Relaxed structures from a DFT study of C on O's site in SiO2 (P3221)

They can include metastable forms and reference structures, such as a clean host or a free molecule. Learned potentials proposed many of the starting structures, and made any amorphous part.

A periodic cell (CO95Si48, charge -1, net moment 1 μB), relaxed in HSE06:
144
Lattice="-12.2981 4.2602 0 -2.4596 -12.7805 0 7.3788 4.2602 10.8321" pbc="T T T"
Si -6.08 -10.526 0.014
Si -6.119 -1.973 0.033
Si -8.584 -6.283 0.05
O -11.984 -6.115 0.63
O -7.103 -6.043 0.641
O -2.205 -6.047 0.578
O -7.105 2.525 0.647
O -4.645 -10.299 0.672
O -9.581 -1.747 0.661
O -4.674 -1.725 0.696
O -12.028 2.504 0.663
O -2.134 -11.063 1.133
O -12.026 -2.506 1.133
O -2.201 -2.497 1.118
O -4.646 1.725 1.141
O -9.56 1.777 1.138
O -4.638 -6.766 1.154
O -7.133 -2.512 1.166
O -9.532 -6.768 1.251
Si -1.202 -6.548 1.735
Si -3.565 -10.794 1.769
Si -11.038 -6.576 1.812
Si -6.089 -6.532 1.797
Si -8.587 -2.265 1.817
Si -3.63 -2.251 1.809
Si -11.007 2.002 1.803
Si -6.091 1.994 1.785
O -4.154 -3.633 2.441
O -11.508 0.605 2.427
O -6.611 0.601 2.401
O -1.64 0.604 2.432
O -11.493 -7.961 2.51
O -6.601 -7.908 2.452
O -1.69 -7.878 2.482
O -9.128 -3.634 2.467
O -1.128 -5.38 2.867
O -3.528 -9.691 2.96
O -10.977 -5.459 2.981
O -6.013 -5.408 2.956
O -3.494 -1.161 2.988
O 1.362 -1.17 2.988
O -8.481 -1.145 2.972
O -5.985 3.093 2.96
Si -7.509 -8.554 3.616
Si -2.61 -8.547 3.611
Si -10.051 -4.315 3.606
Si -5.067 -4.278 3.601
Si -0.168 -4.295 3.556
Si -7.514 -0.014 3.585
Si -2.532 -0.024 3.607
Si -9.997 4.217 3.65
O -1.064 -3.152 4.249
O -8.407 1.151 4.237
O -8.432 -7.423 4.291
O -3.56 -7.434 4.294
O -11.045 -3.228 4.256
O -6.001 -3.157 4.276
O -3.471 1.098 4.279
O 1.371 1.105 4.291
O 0.753 -4.959 4.703
O -9.082 -4.923 4.748
O -4.102 -4.907 4.728
O -6.553 -0.639 4.718
O -4.078 3.602 4.742
O -1.666 -9.166 4.769
O -1.577 -0.646 4.752
O -9.114 3.582 4.843
Si -8.533 -6.279 5.419
Si -3.607 -6.276 5.411
Si 1.259 -6.329 5.37
Si -6.054 -2.007 5.408
Si -1.088 -2.033 5.412
Si -3.542 2.24 5.409
Si 1.321 2.247 5.424
Si -8.413 2.251 5.431
O -9.536 -1.889 5.9
O -6.895 2.645 5.869
O -4.592 -1.78 6.034
O 0.385 -1.842 6.05
O -7.087 -5.995 6.067
O -2.148 -6.045 6.056
O -2.094 2.49 6.062
O 2.783 2.491 6.053
O -4.618 -6.704 6.586
O 0.306 -6.734 6.609
O -7.079 -2.452 6.566
O -2.123 -2.491 6.563
O -4.535 1.765 6.59
O 0.347 1.778 6.623
O -7.071 6.008 6.589
C 3.043 -2.714 6.892
Si -8.561 -2.226 7.146
Si -6.015 2.097 7.12
Si -1.163 -6.528 7.238
Si -6.067 -6.445 7.236
Si -3.585 -2.252 7.206
Si 3.775 2.011 7.23
Si 1.318 -2.289 7.305
Si -1.116 2.004 7.25
O -6.715 0.78 7.712
O -1.669 -7.917 7.875
O -9.029 -3.573 7.886
O -4.096 -3.619 7.874
O 0.654 -3.611 7.945
O -1.614 0.624 7.903
O 3.24 0.655 7.912
O -4.086 4.951 7.899
O 3.646 -5.24 8.153
Si 4.04 -3.677 8.177
O -3.51 -1.108 8.331
O -5.978 3.211 8.285
O -1.137 -5.434 8.42
O -6.011 -5.31 8.369
O 1.327 -1.079 8.392
O -1.088 3.136 8.4
O 3.861 3.164 8.353
Si 2.326 -8.479 9.019
Si -5.089 -4.159 9.041
Si -2.594 0.003 9.031
Si -5.054 4.303 9.01
Si -0.163 4.283 9.043
Si -0.237 -4.282 9.094
Si 2.277 0.043 9.057
O -6.009 -3.01 9.629
O 3.607 -3.004 9.566
O -3.511 1.167 9.644
O 1.368 -7.36 9.66
O 1.347 1.203 9.676
O -6.002 5.43 9.657
O -1.09 5.446 9.653
O -1.193 -3.173 9.752
O 0.734 -4.889 10.228
O -4.168 -4.841 10.191
O -1.709 -0.648 10.214
O 3.182 -0.557 10.249
O -4.161 3.64 10.174
O 0.74 3.675 10.234
O 5.698 3.66 10.181
O -6.616 -0.447 10.316
Si 3.706 -1.994 10.797
Si -6.119 -1.821 10.786
Si -3.644 2.256 10.816
Si 6.208 2.278 10.823
Si -1.18 6.563 10.819

A periodic cell (CO95Si48, charge -2), relaxed in HSE06:
144
Lattice="-12.2981 4.2602 0 -2.4596 -12.7805 0 7.3788 4.2602 10.8321" pbc="T T T"
Si -6.05 -10.52 0
Si -13.429 -6.099 0.016
Si -6.105 -2.001 0.037
Si -8.548 -6.302 0.081
O -7.056 -6.06 0.642
O -2.192 -6.071 0.554
O -7.09 2.517 0.646
O -4.613 -10.306 0.666
O -11.908 -6.248 0.653
O -9.567 -1.746 0.663
O -4.662 -1.737 0.701
O -12.012 2.505 0.665
O -2.184 -2.488 1.122
O -4.621 1.731 1.123
O -9.549 1.772 1.126
O -2.108 -11.094 1.156
O -4.598 -6.774 1.189
O -12.003 -2.501 1.16
O -7.124 -2.512 1.182
O -9.451 -6.766 1.328
Si -1.198 -6.548 1.724
Si -3.542 -10.795 1.774
Si -6.052 -6.535 1.813
Si -3.614 -2.251 1.812
Si -8.576 -2.248 1.831
Si -10.987 2.01 1.808
Si -6.065 1.988 1.778
Si -10.969 -6.62 1.865
O -4.124 -3.635 2.448
O -11.492 0.616 2.432
O -6.567 0.588 2.389
O -1.639 0.617 2.449
O -6.568 -7.9 2.49
O -1.674 -7.85 2.525
O -9.122 -3.611 2.492
O -11.401 -7.995 2.585
O -1.135 -5.35 2.83
O -5.952 3.096 2.942
O -3.511 -9.678 2.953
O -10.964 -5.456 2.99
O -5.996 -5.395 2.96
O -3.486 -1.157 2.986
O 1.39 -1.151 2.976
O -8.468 -1.115 2.968
Si -0.167 -4.289 3.547
Si -7.494 -8.562 3.633
Si -2.604 -8.54 3.627
Si -10.043 -4.311 3.623
Si -5.048 -4.268 3.606
Si -7.507 0.029 3.583
Si -2.532 -0.021 3.619
Si -9.958 4.198 3.692
O -1.06 -3.147 4.245
O -8.377 1.224 4.172
O -8.423 -7.435 4.306
O -3.564 -7.44 4.322
O -11.045 -3.242 4.283
O -5.971 -3.134 4.27
O -3.483 1.089 4.293
O 1.398 1.116 4.275
O 0.74 -4.981 4.685
O -4.092 -4.905 4.738
O -6.557 -0.622 4.718
O -1.672 -9.171 4.786
O -9.068 -4.933 4.753
O -1.579 -0.647 4.76
O -4.077 3.587 4.767
O -9.128 3.572 4.904
Si -8.535 -6.29 5.432
Si -3.603 -6.272 5.429
Si 1.268 -6.324 5.381
Si -6.052 -1.985 5.407
Si -1.067 -2.032 5.419
Si -3.562 2.217 5.439
Si 1.328 2.237 5.425
Si -8.451 2.208 5.501
O -6.876 2.59 5.831
O -9.527 -1.901 5.904
O -4.592 -1.756 6.044
O 0.392 -1.828 6.042
O -7.09 -6.005 6.084
O -2.145 -6.043 6.075
O -2.103 2.46 6.078
O 2.781 2.5 6.065
O -2.127 -2.5 6.549
O -4.616 -6.687 6.607
O 0.313 -6.721 6.623
O -7.072 -2.463 6.551
O -4.542 1.743 6.623
O 0.347 1.758 6.615
O -7.078 6.001 6.596
C 3.034 -2.722 6.897
Si -6.05 2.07 7.12
Si -3.579 -2.25 7.202
Si -8.547 -2.213 7.156
Si 3.766 2.001 7.243
Si -1.152 -6.524 7.255
Si -6.068 -6.44 7.255
Si 1.379 -2.301 7.279
Si -1.11 1.982 7.256
O -6.735 0.768 7.748
O -1.654 -7.924 7.877
O -9.008 -3.586 7.872
O -4.104 -3.618 7.864
O 0.602 -3.581 7.937
O -1.597 0.61 7.931
O 3.214 0.664 7.925
O -4.07 4.954 7.92
Si 3.962 -3.642 8.109
O 3.689 -5.261 8.185
O -3.486 -1.128 8.347
O -5.983 3.217 8.263
O -1.134 -5.446 8.45
O -6.021 -5.297 8.381
O 1.244 -1.079 8.39
O -1.073 3.127 8.394
O 3.872 3.163 8.358
Si 2.349 -8.482 9.009
Si -5.086 -4.149 9.045
Si 2.255 -0.016 9.038
Si -5.056 4.283 9.006
Si -0.143 4.267 9.043
Si -0.227 -4.274 9.096
Si -2.572 -0.021 9.055
O 3.611 -3.143 9.619
O -5.991 -2.99 9.641
O 1.397 -7.361 9.654
O -3.489 1.14 9.671
O 1.359 1.157 9.708
O -5.988 5.417 9.667
O -1.069 5.43 9.656
O -1.202 -3.21 9.808
O -4.156 -4.854 10.176
O 0.765 -4.886 10.216
O -1.696 -0.674 10.244
O 3.185 -0.636 10.205
O -4.16 3.613 10.165
O 0.759 3.645 10.225
O 5.72 3.654 10.172
O -6.452 -0.407 10.493
Si 3.718 -2.063 10.772
Si -3.634 2.242 10.827
Si 6.227 2.275 10.823
Si -1.163 6.556 10.814
